Relaxed structures from a DFT study of gaseous PHF2; name: difluorophosphine

They can include metastable forms and fragments. An ion may have rearranged or come apart. Learned potentials proposed many of the starting structures.

The neutral form of PHF2 (2 F, 1 H and 1 P atoms, singlet), relaxed in ωB97X-D3(BJ):
4
pbc="F F F"
P -0.163 -0.487 -0.273
H -0.196 0.748 -0.989
F -0.964 0.048 0.994
F 1.323 -0.309 0.268

The cation of PHF2 (2 F, 1 H and 1 P atoms, charge +1, doublet), relaxed in ωB97X-D3(BJ):
4
pbc="F F F"
P 0.129 0.267 0.263
H -0.142 0.939 -0.96
F -1.147 -0.404 0.715
F 1.16 -0.802 -0.018

The anion of PHF2 (2 F, 1 H and 1 P atoms, charge -1, doublet), relaxed in ωB97X-D3(BJ):
4
pbc="F F F"
P 0.041 -0.316 0.311
H -0.085 0.696 -0.678
F -1.678 0.117 0.713
F 1.723 -0.497 -0.346
